Relaxed point defects in TiNiSn (F-43m)

Each is one defect in a periodic cell, named by the atoms that it adds and removes. Nearby atoms may have rearranged, and its site needn't be the most stable one. Unless it was free, the lattice is the bulk crystal's, which may come from another functional.

One Ni vacancy (Ni35Sn36Ti36), relaxed in r2SCAN:
107
Lattice="0 -5.9051 11.8102 11.8102 0 5.9051 -5.9051 11.8102 0" pbc="T T T"
Ti 0.027 0.024 0.026
Ni -1.472 4.425 1.478
Sn 0.038 0.037 2.916
Ti 2.929 0.026 2.928
Ti 0.028 2.925 2.926
Sn 2.915 2.916 2.917
Sn 5.898 0 2.953
Ti -2.951 5.905 2.953
Sn 0 5.899 2.953
Ti 2.957 5.893 2.956
Sn -2.953 8.866 2.954
Ti 0.002 8.856 2.952
Ni 1.479 -1.472 4.426
Ni -1.471 1.478 4.424
Ni 4.426 1.474 4.426
Ni 1.475 4.425 4.425
Ni -1.477 7.382 4.426
Ni 4.431 7.382 4.431
Ni 1.477 10.337 4.429
Sn 0 -2.951 5.909
Ti -0.001 -0.006 5.893
Sn 2.952 0.001 5.899
Ti 5.908 0.001 5.906
Sn 8.864 0.001 5.906
Ti -2.95 2.952 5.904
Sn 0.001 2.952 5.898
Ti 2.958 2.955 5.892
Sn 5.908 2.953 5.904
Ti 8.873 2.956 5.902
Sn -2.953 5.907 5.91
Ti 0.001 5.904 5.904
Sn 2.952 5.904 5.904
Ti 5.908 5.905 5.906
Ti -2.953 8.856 5.908
Sn -0.001 8.858 5.905
Ti 2.954 8.858 5.905
Sn 5.905 8.866 5.905
Ni 4.426 -1.475 7.381
Ni 1.476 1.475 7.374
Ni 7.389 1.477 7.381
Ni -1.474 4.427 7.381
Ni 4.431 4.43 7.381
Ni -4.43 7.382 7.389
Ni 1.477 7.381 7.382
Ni 7.383 7.39 7.381
Ni 4.433 10.338 7.38
Ti -0.003 -2.95 8.872
Sn 2.951 -2.953 8.864
Ti 5.904 -2.953 8.859
Sn 0 -0.002 8.854
Ti 2.953 -0.001 8.857
Sn 5.908 0.002 8.856
Ti 8.873 -0.004 8.861
Ti 0.002 2.95 8.857
Sn -2.953 2.955 8.859
Sn 2.952 2.952 8.852
Ti 5.908 2.951 8.857
Sn 8.864 2.953 8.858
Ti -2.949 5.9 8.872
Sn -0.003 5.906 8.859
Ti 2.954 5.904 8.859
Sn 5.905 5.91 8.859
Sn 2.954 8.859 8.857
Ti 5.904 8.871 8.863
Ni 1.478 -1.48 10.337
Ni 7.381 -1.478 10.337
Ni -1.475 1.476 10.332
Ni 4.427 1.476 10.334
Ni -4.431 4.432 10.338
Ni 1.475 4.427 10.333
Ni 7.383 4.429 10.333
Ni -1.482 7.383 10.339
Ni 4.428 7.383 10.337
Sn 0.037 -2.989 11.846
Ti 2.926 -2.979 11.838
Sn 5.896 -2.954 11.812
Ti 8.858 -2.955 11.813
Sn -2.95 0.003 11.811
Ti -0.002 -0.014 11.807
Sn 2.951 -0.007 11.81
Ti 5.905 -0.001 11.811
Sn 8.859 0.002 11.809
Ti -2.947 2.965 11.808
Sn -0.002 2.95 11.811
Ti 2.952 2.951 11.811
Sn 5.905 2.953 11.811
Sn -2.991 5.942 11.848
Ti -0.012 5.899 11.808
Sn 2.947 5.905 11.811
Ti 5.907 5.905 11.813
Ni 7.373 -4.429 13.288
Ni 4.424 -1.48 13.285
Ni 10.332 -1.477 13.287
Ni 1.475 1.47 13.286
Ni 7.382 1.476 13.287
Ni -1.48 4.433 13.289
Ni 4.428 4.43 13.288
Sn 8.854 -2.953 14.765
Ti 5.893 -2.95 14.767
Sn 5.903 -0.001 14.762
Ti 8.859 -0.002 14.764
Sn 2.951 2.949 14.763
Ti 5.905 2.952 14.763
Ti 2.953 5.906 14.764
Sn 5.904 5.905 14.77
Ni 10.338 -4.431 16.243
Ni 7.382 -1.474 16.24

One Ni vacancy (Ni35Sn36Ti36, charge +1, atomic moments summing to 0.7 μB), relaxed in r2SCAN:
107
Lattice="0 -5.9051 11.8102 11.8102 0 5.9051 -5.9051 11.8102 0" pbc="T T T"
Ti 0.028 0.017 0.026
Ni -1.473 4.425 1.473
Sn 0.034 0.037 2.918
Ti 2.928 0.018 2.927
Ti 0.019 2.926 2.933
Sn 2.919 2.925 2.919
Sn 5.898 0.002 2.951
Ti -2.949 5.901 2.951
Sn 0.001 5.9 2.951
Ti 2.954 5.896 2.953
Sn -2.954 8.865 2.951
Ti -0.001 8.856 2.951
Ni 1.474 -1.472 4.424
Ni -1.474 1.474 4.424
Ni 4.423 1.478 4.423
Ni 1.478 4.424 4.424
Ni -1.477 7.382 4.425
Ni 4.431 7.383 4.43
Ni 1.476 10.337 4.428
Sn 0 -2.951 5.907
Ti -0.002 -0.007 5.897
Sn 2.951 0.002 5.898
Ti 5.905 -0.001 5.902
Sn 8.864 0.003 5.906
Ti -2.95 2.948 5.902
Sn 0.001 2.952 5.898
Ti 2.954 2.95 5.897
Sn 5.906 2.955 5.904
Ti 8.867 2.951 5.904
Sn -2.952 5.907 5.907
Ti 0.002 5.901 5.902
Sn 2.953 5.906 5.903
Ti 5.906 5.903 5.905
Ti -2.953 8.856 5.904
Sn -0.001 8.859 5.904
Ti 2.955 8.858 5.906
Sn 5.907 8.866 5.907
Ni 4.426 -1.476 7.38
Ni 1.475 1.474 7.377
Ni 7.384 1.477 7.38
Ni -1.474 4.427 7.379
Ni 4.43 4.429 7.379
Ni -4.428 7.382 7.385
Ni 1.477 7.381 7.38
Ni 7.383 7.385 7.381
Ni 4.433 10.338 7.383
Ti 0.001 -2.955 8.866
Sn 2.951 -2.952 8.862
Sn 0 0 8.855
Ti 2.952 -0.005 8.858
Sn 5.907 0.001 8.856
Ti 8.867 -0.005 8.859
Ti 0.001 2.949 8.856
Sn -2.952 2.955 8.857
Sn 2.953 2.952 8.854
Ti 5.906 2.95 8.858
Sn 8.863 2.953 8.855
Ti -2.949 5.9 8.866
Sn -0.001 5.906 8.857
Ti 2.954 5.902 8.857
Sn 5.906 5.909 8.857
Ti -0.001 8.854 8.859
Sn 2.953 8.859 8.857
Ti 5.905 8.863 8.86
Ni 1.475 -1.481 10.337
Ni 7.379 -1.478 10.335
Ni -1.476 1.476 10.332
Ni 4.427 1.474 10.334
Ni -4.426 4.433 10.337
Ni 1.476 4.427 10.332
Ni 7.383 4.429 10.332
Ni -1.479 7.38 10.336
Ni 4.429 7.382 10.335
Sn 0.034 -2.981 11.845
Ti 2.934 -2.979 11.828
Sn 5.899 -2.953 11.811
Ti 8.858 -2.956 11.81
Sn -2.952 0.004 11.81
Ti 0 -0.011 11.808
Sn 2.951 -0.005 11.811
Ti 5.903 -0.005 11.811
Sn 8.856 0.001 11.809
Ti 2.954 2.95 11.809
Ti -2.948 2.958 11.808
Sn -0.001 2.952 11.81
Sn 5.905 2.954 11.809
Sn -2.986 5.942 11.844
Ti -0.006 5.898 11.807
Sn 2.95 5.906 11.811
Ti 5.907 5.902 11.812
Ni 7.378 -4.429 13.287
Ni 4.424 -1.481 13.287
Ni 10.333 -1.478 13.286
Ni 1.475 1.474 13.286
Ni 7.381 1.476 13.286
Ni -1.48 4.432 13.283
Ni 4.43 4.43 13.289
Ti 5.898 -2.955 14.763
Sn 8.856 -2.951 14.763
Sn 5.904 0.001 14.763
Ti 8.859 -0.004 14.763
Sn 2.952 2.952 14.763
Ti 5.907 2.952 14.764
Ti 2.955 5.904 14.766
Sn 5.907 5.908 14.771
Ni 10.34 -4.427 16.245
Ni 7.381 -1.476 16.238

One Ni vacancy (Ni15Sn16Ti16, charge +2), relaxed in HSE06:
47
Lattice="-5.9051 5.9051 -5.9051 5.9051 5.9051 -5.9051 -5.9051 -5.9051 -5.9051" pbc="T T T"
Ti -5.912 2.957 -14.758
Ti -2.98 5.924 -14.754
Ni -4.43 4.433 -13.293
Sn -8.87 0.028 -11.804
Ti -5.9 0.001 -11.808
Ti -0.007 0 -11.795
Sn -5.906 2.952 -11.816
Ti -2.956 2.958 -11.808
Sn -2.946 5.904 -11.822
Ti 0 5.907 -11.809
Ni -7.388 -1.467 -10.34
Ni -4.426 1.478 -10.336
Ni -1.469 4.421 -10.341
Sn -5.915 0.004 -8.865
Ti -2.949 -0.003 -8.859
Sn 0.029 0.029 -8.909
Sn -8.874 2.913 -8.911
Ti 0.029 2.922 -8.873
Ti -5.907 2.961 -8.855
Sn -2.938 2.952 -8.862
Sn -0.001 5.892 -8.868
Sn -2.949 8.855 -8.864
Ti -5.909 -2.95 -8.848
Ti -2.955 5.912 -8.849
Ni -4.427 -1.478 -7.386
Ni -7.383 1.48 -7.386
Ni -1.472 1.473 -7.389
Ni -4.43 4.442 -7.378
Ni 1.479 4.419 -7.396
Ni -1.476 7.378 -7.381
Sn -5.877 -2.986 -5.899
Ti -2.955 -2.931 -5.896
Sn -2.952 0.002 -5.914
Ti -0.007 -0.005 -5.917
Sn -5.904 2.954 -5.911
Ti -2.959 2.954 -5.899
Sn -0.005 2.952 -5.924
Ti 2.957 2.961 -5.915
Sn 2.954 5.904 -5.915
Ni -1.474 -1.472 -4.437
Ni -4.43 1.476 -4.43
Ni 1.475 1.479 -4.439
Ni 4.426 4.425 -4.439
Ti -2.951 0 -2.952
Sn -0.003 0.005 -2.959
Sn -2.951 2.96 -2.961
Ni -1.478 1.479 -1.479

One Ni vacancy (Ni15Sn16Ti16, charge +1, atomic moments summing to 0.7 μB), relaxed in HSE06:
47
Lattice="-5.9051 5.9051 -5.9051 5.9051 5.9051 -5.9051 -5.9051 -5.9051 -5.9051" pbc="T T T"
Ti -5.908 2.969 -14.762
Sn -5.867 5.941 -14.805
Ti -2.971 5.926 -14.767
Ni -4.424 4.437 -13.293
Sn -8.871 0.036 -11.794
Ti -5.902 0.007 -11.814
Ti 0.01 0.021 -11.795
Sn -5.901 2.957 -11.815
Ti -2.944 2.961 -11.815
Sn -2.947 5.911 -11.82
Ni -7.379 -1.466 -10.342
Ni -4.423 1.484 -10.338
Ni -1.467 4.431 -10.343
Sn -8.853 -2.943 -8.865
Ti -5.908 -2.941 -8.851
Sn -5.904 0.008 -8.866
Ti -2.944 0.004 -8.859
Sn -8.875 2.917 -8.906
Ti 0.029 2.931 -8.885
Ti -5.906 2.966 -8.856
Sn -2.939 2.958 -8.864
Ti -2.948 5.914 -8.853
Sn 0.006 5.899 -8.867
Ni -4.423 -1.471 -7.387
Ni -7.376 1.483 -7.387
Ni -1.47 1.481 -7.389
Ni -4.422 4.444 -7.38
Ni 1.485 4.427 -7.395
Ni -1.471 7.387 -7.387
Sn -5.866 -2.984 -5.889
Ti -2.963 -2.942 -5.898
Ti -5.906 0 -5.91
Sn -2.948 0.005 -5.912
Ti -0.004 0.003 -5.918
Sn -5.898 2.96 -5.91
Ti -2.95 2.966 -5.904
Sn 0.005 2.957 -5.923
Ti 2.962 2.964 -5.919
Sn 2.959 5.91 -5.913
Ni -1.471 -1.469 -4.437
Ni -4.424 1.48 -4.432
Ni 1.48 1.484 -4.439
Ni 4.433 4.435 -4.437
Ti -2.944 -0.001 -2.955
Sn 0.007 0.008 -2.958
Sn 2.957 2.956 -2.96
Ni -1.472 1.482 -1.483

One Ni vacancy (Ni15Sn16Ti16), relaxed in HSE06:
47
Lattice="-5.9051 5.9051 -5.9051 5.9051 5.9051 -5.9051 -5.9051 -5.9051 -5.9051" pbc="T T T"
Ti -5.912 2.963 -14.764
Ni -4.431 4.432 -13.294
Sn -8.89 0.036 -11.78
Sn -5.907 2.952 -11.813
Ti -2.945 2.958 -11.818
Sn -2.955 5.908 -11.821
Ti -2.945 8.862 -11.826
Ni -4.429 1.477 -10.339
Ni -1.476 4.43 -10.34
Ti -5.912 -2.948 -8.852
Ti -8.877 0.019 -8.882
Sn -5.907 0.003 -8.864
Ti -2.944 -0.002 -8.858
Sn 0.034 0.036 -8.899
Ti 0.02 2.935 -8.882
Ti -5.912 2.957 -8.858
Sn -2.949 2.952 -8.864
Sn -5.902 5.907 -8.86
Ti -2.945 5.903 -8.852
Sn 0.004 5.901 -8.864
Ni -4.431 -1.477 -7.385
Ni -7.38 1.478 -7.388
Ni -1.476 1.476 -7.387
Ni -4.425 4.432 -7.385
Ni 1.48 4.428 -7.389
Ni -1.476 7.381 -7.388
Ti -5.885 -5.886 -5.893
Sn -5.871 -2.987 -5.875
Ti -2.973 -2.97 -5.893
Ti -5.911 -0.009 -5.912
Sn -2.955 -0.003 -5.908
Ti -0.006 -0.002 -5.921
Sn -5.902 2.957 -5.908
Ti -2.945 2.964 -5.912
Sn 0.004 2.952 -5.916
Ti -0.007 5.902 -5.913
Sn 2.955 5.908 -5.908
Ni -1.476 -1.476 -4.434
Ni -4.428 1.476 -4.434
Ni 1.477 1.477 -4.436
Ni -1.476 4.429 -4.435
Ni 4.429 4.429 -4.434
Sn -2.986 -2.987 -2.994
Ti -2.945 -0.01 -2.954
Sn -2.956 2.958 -2.958
Sn 2.949 2.952 -2.954
Ni -1.476 1.478 -1.483
